Relaxed structures from a DFT study of interstitial C near the interface of SiO2 on the polar faces of 4H-SiC

They can include metastable forms and reference structures, such as a clean host or a free molecule. Learned potentials proposed many of the starting structures, and made any amorphous part.

A periodic cell (C183H16O126Si240, charge -2), relaxed in HSE06:
565
Lattice="10.6704 11.089 0 -11.524 11.089 0 -0.8096 0.6209 25.9901" pbc="T T T"
C 4.058 4.632 0.51
C 3.632 15.723 0.509
C 3.167 7.623 0.634
C 2.739 18.713 0.636
C 0.969 5.299 0.735
C -4.943 6.863 0.711
C 6.154 6.86 0.712
C -2.826 9.031 0.712
C 8.27 9.028 0.711
C -3.563 12.135 0.741
C 7.538 12.133 0.74
C -6.593 12.721 0.659
C 4.506 12.723 0.659
C 0.543 16.387 0.732
C 1.884 2.379 0.775
C -1.084 3.053 0.809
C -1.914 6.068 0.813
C 0.18 8.289 0.811
C -5.794 9.817 0.791
C 5.304 9.816 0.788
C -8.781 10.558 0.775
C 2.317 10.56 0.766
C -0.674 11.201 0.775
C 10.424 11.196 0.79
C 1.459 13.469 0.767
C -1.511 14.139 0.799
C -4.493 14.977 0.788
C 6.606 14.979 0.784
C -2.339 17.154 0.812
C -0.246 19.376 0.815
Si 2.751 5.851 1.181
Si -7.9 13.986 1.246
Si 3.199 13.987 1.242
Si 2.324 16.94 1.181
Si -6.223 8.086 1.342
Si 4.874 8.085 1.34
Si -4.065 10.326 1.283
Si 7.032 10.325 1.282
Si -5.79 16.216 1.303
Si 5.308 16.218 1.301
Si 0.606 3.579 1.402
Si -2.362 4.321 1.402
Si -0.228 6.585 1.446
Si -3.245 7.322 1.359
Si 1.893 8.818 1.35
Si -1.117 9.499 1.387
Si -7.065 11.042 1.376
Si 4.033 11.042 1.369
Si -10.066 11.749 1.399
Si 1.031 11.75 1.389
Si -4.929 13.263 1.363
Si 6.17 13.265 1.358
Si 0.179 14.666 1.396
Si -2.788 15.407 1.4
Si -0.654 17.67 1.446
Si -3.672 18.407 1.357
Si 1.466 19.905 1.357
Si -1.545 20.583 1.393
Si -1.893 12.453 1.509
Si 9.205 12.452 1.513
C 2.749 5.841 3.126
C 2.322 16.933 3.126
C -3.223 7.32 3.237
C -6.222 8.073 3.221
C 4.876 8.07 3.217
C 1.903 8.804 3.232
C -4.064 10.313 3.197
C 7.034 10.312 3.192
C -7.064 11.036 3.249
C 4.033 11.036 3.24
C -4.932 13.239 3.244
C 6.168 13.242 3.236
C -7.905 13.987 3.169
C 3.192 13.989 3.161
C -5.798 16.198 3.198
C 5.299 16.203 3.195
C -3.649 18.406 3.235
C 1.477 19.893 3.239
C 0.619 3.609 3.273
C -2.363 4.36 3.267
C -0.223 6.572 3.293
C -1.099 9.521 3.263
C -10.056 11.756 3.272
C 1.04 11.757 3.261
C -1.924 12.476 3.338
C 9.176 12.476 3.339
C 0.19 14.697 3.266
C -2.79 15.445 3.268
C -0.65 17.659 3.295
C -1.526 20.606 3.267
Si 2.34 4.126 3.83
Si 4.446 6.339 3.826
Si -4.507 8.572 3.841
Si 6.59 8.57 3.837
Si 4.881 14.478 3.843
Si 1.911 15.217 3.823
Si 4.019 17.431 3.828
Si 0.209 1.895 3.931
Si -0.653 4.845 3.899
Si -3.662 5.596 3.859
Si 1.496 7.071 3.853
Si -1.517 7.805 3.895
Si -7.493 9.307 3.873
Si 3.605 9.306 3.865
Si 0.617 10.026 3.884
Si 8.725 10.75 3.904
Si -2.372 10.75 3.907
Si -5.354 11.517 3.87
Si 5.743 11.519 3.861
Si -8.34 12.268 3.867
Si 2.756 12.269 3.856
Si -0.218 12.985 3.925
Si -3.227 13.721 3.898
Si 7.872 13.724 3.892
Si -6.216 14.476 3.851
Si -1.081 15.932 3.899
Si -4.089 16.683 3.86
Si 1.068 18.16 3.858
Si -1.945 18.891 3.897
Si 0.189 21.114 3.89
C 2.342 4.125 5.734
C -3.657 5.599 5.744
C 4.45 6.339 5.72
C 1.493 7.07 5.74
C -4.509 8.567 5.734
C 6.588 8.565 5.728
C 3.606 9.303 5.748
C 5.743 11.508 5.741
C 2.755 12.266 5.747
C -6.213 14.469 5.745
C 4.885 14.474 5.732
C 1.911 15.221 5.722
C -4.085 16.684 5.746
C 4.024 17.435 5.725
C 1.064 18.164 5.747
C 0.2 1.898 5.797
C -0.654 4.852 5.77
C -1.513 7.809 5.77
C -7.492 9.305 5.761
C 0.621 10.031 5.769
C -2.374 10.755 5.781
C 8.725 10.755 5.774
C -5.355 11.506 5.756
C -8.341 12.262 5.762
C -0.229 12.99 5.79
C -3.229 13.721 5.772
C 7.874 13.725 5.76
C -1.084 15.939 5.772
C -1.943 18.896 5.772
C 0.192 21.119 5.777
Si 0.639 3.63 6.385
Si -2.37 4.363 6.373
Si 2.762 5.844 6.386
Si -0.215 6.58 6.375
Si -3.233 7.33 6.365
Si -6.214 8.068 6.374
Si 4.88 8.062 6.363
Si 1.908 8.794 6.383
Si -1.084 9.533 6.405
Si -4.082 10.278 6.401
Si 7.015 10.28 6.39
Si -7.061 11.026 6.395
Si 4.035 11.027 6.381
Si -10.045 11.758 6.409
Si 1.054 11.762 6.4
Si -1.944 12.485 6.392
Si 9.149 12.485 6.388
Si -4.94 13.227 6.382
Si 6.163 13.231 6.364
Si -7.913 13.982 6.393
Si 3.18 13.989 6.374
Si 0.214 14.719 6.385
Si -2.798 15.451 6.378
Si -5.797 16.2 6.365
Si 5.3 16.202 6.361
Si 2.334 16.934 6.386
Si -0.645 17.668 6.377
Si -3.665 18.418 6.367
Si 1.478 19.888 6.394
Si -1.517 20.621 6.404
C -2.364 4.363 8.241
C -5.373 5.118 8.235
C -0.21 6.586 8.243
C -3.234 7.339 8.233
C 4.881 8.054 8.242
C 6.165 13.227 8.224
C 3.178 13.991 8.25
C -2.794 15.448 8.248
C -5.8 16.201 8.242
C -0.641 17.673 8.245
C -3.668 18.424 8.235
C 0.643 3.63 8.256
C 2.758 5.841 8.277
C -6.212 8.068 8.261
C -9.192 8.8 8.278
C 1.906 8.79 8.258
C -1.081 9.54 8.282
C -4.082 10.282 8.285
C 7.017 10.284 8.264
C -7.064 11.023 8.285
C 4.034 11.025 8.259
C -10.047 11.761 8.291
C 1.051 11.768 8.273
C -1.945 12.482 8.257
C 9.146 12.482 8.252
C -4.944 13.217 8.258
C -7.912 13.975 8.284
C 0.221 14.719 8.256
C 2.331 16.936 8.277
C -1.516 20.626 8.28
Si -1.061 3.107 8.849
Si -1.933 6.119 8.823
Si -4.534 14.949 8.838
Si 6.565 14.952 8.831
Si -2.365 17.209 8.828
Si 1.051 5.348 8.914
Si -4.932 6.835 8.888
Si -7.91 7.568 8.918
Si 3.188 7.569 8.919
Si 0.205 8.305 8.909
Si -2.794 9.051 8.908
Si -5.787 9.786 8.923
Si 5.314 9.772 8.891
Si -8.768 10.525 8.917
Si 2.32 10.518 8.89
Si -11.768 11.269 8.911
Si -0.654 11.271 8.917
Si -3.647 12.009 8.916
Si 7.437 12.01 8.915
Si -6.642 12.743 8.941
Si 4.461 12.771 8.888
Si -9.617 13.492 8.927
Si 1.493 13.49 8.93
Si -1.479 14.197 8.853
Si -7.492 15.699 8.922
Si 3.606 15.698 8.922
Si 0.626 16.436 8.916
Si -5.367 17.924 8.895
Si -0.233 19.392 8.904
Si -3.235 20.14 8.907
C -1.05 3.093 10.703
C -1.933 6.129 10.662
C 2.307 10.507 10.743
C 4.465 12.787 10.743
C -1.466 14.185 10.706
C -4.542 14.937 10.684
C 6.56 14.946 10.671
C -2.367 17.214 10.67
C 1.048 5.34 10.815
C -4.929 6.841 10.776
C -7.906 7.574 10.816
C 3.188 7.562 10.82
C 0.204 8.298 10.794
C -2.791 9.054 10.798
C -5.787 9.79 10.821
C 5.316 9.753 10.754
C -8.772 10.528 10.8
C -11.773 11.277 10.794
C -0.652 11.282 10.802
C -3.644 12.013 10.816
C 7.438 12.012 10.816
C -9.621 13.499 10.826
C 1.495 13.498 10.832
C -7.489 15.696 10.822
C 3.611 15.7 10.821
C 0.624 16.431 10.818
C -5.369 17.919 10.788
C -0.238 19.387 10.787
C -3.24 20.139 10.792
C -6.645 12.74 10.863
Si -2.371 4.361 11.087
Si -2.789 15.445 11.09
Si 4.033 11.03 11.31
Si -5.325 5.097 11.384
Si -0.258 6.568 11.395
Si -3.211 7.307 11.383
Si -9.206 8.802 11.416
Si 1.915 8.808 11.444
Si -1.064 9.553 11.407
Si -4.072 10.284 11.439
Si 6.981 10.285 11.447
Si -10.062 11.765 11.405
Si 1.084 11.761 11.435
Si -1.929 12.513 11.447
Si -4.916 13.252 11.446
Si -5.755 16.184 11.394
Si -0.687 17.649 11.396
Si -3.654 18.395 11.391
Si -1.526 20.633 11.393
Si -1.531 1.426 11.454
Si 0.593 3.622 11.455
Si 2.758 5.843 11.459
Si -6.196 8.065 11.459
Si 4.883 8.073 11.484
Si -7.077 11.001 11.478
Si 6.152 13.252 11.454
Si -7.927 13.99 11.497
Si 3.198 13.965 11.53
Si 0.19 14.702 11.466
Si 2.341 16.931 11.454
C -2.348 4.358 12.805
C -2.785 15.428 12.81
C 4.122 11.379 12.99
C -5.273 5.116 13.258
C -0.289 6.531 13.285
C -3.188 7.284 13.274
C -9.229 8.807 13.286
C 1.883 8.771 13.322
C -1.056 9.569 13.277
C -4.073 10.283 13.326
C 6.976 10.277 13.322
C -10.059 11.768 13.26
C 1.089 11.767 13.288
C -5.709 16.155 13.274
C -0.719 17.622 13.291
C -3.639 18.359 13.283
C -1.527 20.65 13.256
C -1.532 1.456 13.421
C 0.555 3.621 13.402
C 2.772 5.838 13.359
C 4.896 8.027 13.43
C -6.181 8.07 13.397
C -7.08 10.984 13.399
C -1.943 12.54 13.399
C -4.901 13.258 13.373
C 6.211 13.326 13.361
C 0.142 14.71 13.417
C 2.349 16.97 13.351
C -7.945 14.002 13.453
C 3.169 14.065 13.491
Si -0.907 4.802 13.836
Si -3.455 5.45 13.778
Si -1.489 7.825 13.835
Si -1.324 15.875 13.839
Si -3.888 16.525 13.787
Si -1.944 18.903 13.835
Si -2.765 2.9 13.859
Si -6.546 6.31 13.907
Si 4.541 6.275 13.931
Si 1.408 7.053 13.908
Si -10.501 10.048 13.875
Si 0.672 10.067 13.909
Si -2.354 10.777 13.921
Si 8.677 10.778 13.92
Si -3.161 13.965 13.859
Si 4.933 14.527 13.947
Si 0.987 18.168 13.885
Si 0.201 1.87 13.981
Si 2.236 4.181 14.034
Si -4.431 8.53 13.951
Si 6.63 8.544 13.965
Si -7.549 9.221 14.022
Si -5.353 11.517 13.963
Si 5.663 11.549 14.002
Si -8.374 12.234 13.953
Si -0.202 12.942 13.992
Si -6.175 14.488 13.951
Si 1.837 15.291 14.046
Si 2.822 12.231 14.062
Si 3.508 9.08 14.272
C 3.956 10.778 14.43
C -2.372 4.425 15.12
C -2.804 15.488 15.123
H 0.827 18.256 15.331
H 1.21 7.017 15.356
O -6.312 6.196 15.54
O -1.555 7.941 15.47
O -10.431 10.213 15.522
O 8.763 10.498 15.545
O -1.988 19.018 15.467
O 0.412 1.654 15.644
O 4.734 6.075 15.567
O -4.105 8.561 15.585
O 6.991 8.553 15.597
O -7.775 8.957 15.645
O 0.758 10.263 15.55
O -2.368 10.511 15.555
O -5.466 11.533 15.585
O 6.173 11.844 15.565
O -8.583 12.12 15.585
O -6.013 14.661 15.588
O 5.121 14.765 15.582
O 1.983 4.429 15.66
O 3.146 8.425 15.737
O 2.273 12.567 15.653
O -0.223 12.678 15.658
O 1.531 15.63 15.651
Si -2.607 8.999 16.113
Si -3.035 20.089 16.108
H -2.39 4.469 16.205
Si -10.009 11.635 16.206
Si 1.036 11.732 16.233
H -2.819 15.523 16.208
Si -6.382 15.925 16.524
Si 4.763 16.034 16.499
H -1.236 12.767 17.038
H -0.74 1.748 17.056
Si 2.352 4.975 17.142
Si -8.029 8.26 17.098
Si -5.331 11.842 17.148
Si 5.838 11.9 17.111
Si 1.968 16.247 17.079
O 1.999 17.864 17.093
Si 2.956 8.056 17.273
O 2.325 6.566 17.365
O -4.113 12.878 17.35
O -7.673 15.525 17.418
O 3.452 15.696 17.385
O -4.823 5.313 17.641
O 4.431 12.56 17.642
O 6.946 12.957 17.605
O -2.343 8.938 17.685
O -5.306 16.316 17.662
O -2.754 20.045 17.677
O -6.574 8.195 17.787
O 5.955 10.394 17.757
O -9.879 11.502 17.812
O 1.185 11.478 17.832
O -6.666 12.552 17.755
O -1.088 1.518 17.927
O 4.431 8.131 17.928
O -5.058 10.416 17.884
O -1.546 12.653 17.952
O 1.969 9.013 18.133
O -9.017 9.113 18.06
O 1.448 4.331 18.319
O 1.084 15.708 18.326
Si -2.947 13.262 18.397
Si 8.235 13.268 18.472
O -2.842 14.885 18.53
O -2.26 3.797 18.564
Si -5.528 9.06 18.638
Si 5.53 9.084 18.611
O -2.598 17.598 18.744
O -2.12 6.496 18.772
Si -2.706 7.999 18.939
Si -9.616 10.335 18.931
Si 1.445 10.313 18.939
Si -3.153 19.115 18.924
O -4.318 8.065 19.028
O 6.762 8.105 18.992
Si 4.113 13.312 19.043
Si -5.214 5.039 19.224
Si -6.969 13.273 19.177
O 2.55 13.694 19.23
Si -5.684 16.107 19.259
O -8.532 13.599 19.411
O 5.023 14.587 19.362
Si -2.372 5.081 19.532
O -6.067 14.555 19.469
Si -2.86 16.183 19.498
Si 1.46 14.802 19.624
Si 1.853 3.601 19.709
H -6.24 5.948 19.728
O 0.048 10.067 19.708
H -6.738 17.002 19.725
O -0.348 21.133 19.673
O -3.367 12.569 19.801
O 7.881 12.57 19.882
O -6.232 9.506 20.012
O 4.917 9.601 20.003
O -3.872 5.195 20.125
O 2.521 10.654 20.131
O -4.34 16.331 20.138
O -8.568 10.659 20.152
O 4.537 12.271 20.201
O 0.093 14.119 20.169
O 0.505 2.934 20.307
O -2.08 8.633 20.272
O -6.496 12.199 20.278
O -2.511 19.752 20.254
Si 4.066 10.801 20.631
O -1.308 4.857 20.728
Si -7.022 10.734 20.671
O -1.764 15.954 20.658
Si -1.03 9.712 20.842
Si -1.424 20.793 20.829
O 2.393 4.642 20.866
O 2.022 15.723 20.87
Si -2.863 12.274 21.296
Si -0.945 14.7 21.277
Si -0.52 3.601 21.383
O -1.876 10.991 21.355
O 9.312 10.99 21.416
Si 8.303 12.259 21.382
O -1.981 13.564 21.74
O 1.055 6.708 21.764
O 0.646 17.77 21.757
O -1.555 2.484 21.879
O -0.266 9.015 22.093
O -0.654 20.071 22.058
Si 1.659 5.259 22.178
O -6.575 10.666 22.231
O 4.501 10.751 22.197
O -4.184 12.052 22.228
Si 1.243 16.316 22.164
O 6.945 12.021 22.254
O -0.009 15.303 22.477
O 0.428 4.242 22.551
Si 0.191 7.638 22.768
Si -0.216 18.701 22.757
Si -5.479 11.53 23.072
Si 5.621 11.535 23.072
O -1.123 6.787 23.227
O -1.537 17.863 23.219
O 2.564 5.522 23.494
O 2.114 16.573 23.505
O -6.316 12.651 23.849
O 4.815 12.663 23.872
O 0.73 18.996 24.044
O -2.261 4.459 24.134
O 1.146 7.92 24.051
O -2.692 15.547 24.127
O -7.421 14.785 24.238
O 3.697 14.788 24.244
O -6.022 5.997 24.323
O -7.163 8.187 24.286
O 3.936 8.178 24.285
O -4.424 8.251 24.302
O 2.381 10.114 24.348
O 6.139 10.624 24.291
O -4.93 10.657 24.304
O 0.001 11.253 24.349
O -1.77 13.118 24.338
O -6.438 17.077 24.33
O -4.842 19.326 24.306
O -1.309 2.039 24.379
O -8.722 10.114 24.352
O -2.385 10.376 24.36
O -11.103 11.23 24.363
O -8.908 12.668 24.389
O 2.208 12.668 24.379
O -2.829 21.482 24.364
Si -1.502 5.875 24.495
Si -1.926 16.958 24.491
Si -7.841 16.265 24.615
Si 3.254 16.262 24.615
Si -5.781 7.517 24.837
Si 5.319 7.511 24.838
Si -8.659 8.56 24.779
Si 2.44 8.56 24.777
Si 7.304 9.674 24.85
Si -7.455 13.291 24.768
Si 3.656 13.294 24.77
Si -3.784 9.677 24.851
Si -9.603 11.317 24.927
Si 1.502 11.322 24.917
Si -1.464 11.628 24.906
Si 9.633 11.625 24.925
Si -2.291 3.124 25.081
Si -2.728 14.208 25.069
O -0.096 5.666 25.314
O -0.52 16.749 25.311
O -2.542 6.763 25.371
O -4.081 13.234 25.356
O 7.034 13.227 25.356
O -2.959 17.85 25.37
H 0.99 3.008 25.672
H -4.841 4.501 25.68
H -0.651 8.864 25.707
H 4.466 10.447 25.686
H -6.634 10.45 25.69
H 0.566 14.1 25.663
H -5.272 15.584 25.685
H -1.075 19.952 25.711
